Relaxed crystal structures

RbTiH4 (P4/mmm), relaxed in r2SCAN:
{"group": "P4/mmm", "cell": {"a": 3.72, "c": 6.284}, "sites": [["Rb", "1d", 0.5, 0.5, 0.5], ["Ti", "1a", 0, 0, 0], ["H", "2f", 0, 0.5, 0], ["H", "2g", 0, 0, 0.2947]]}
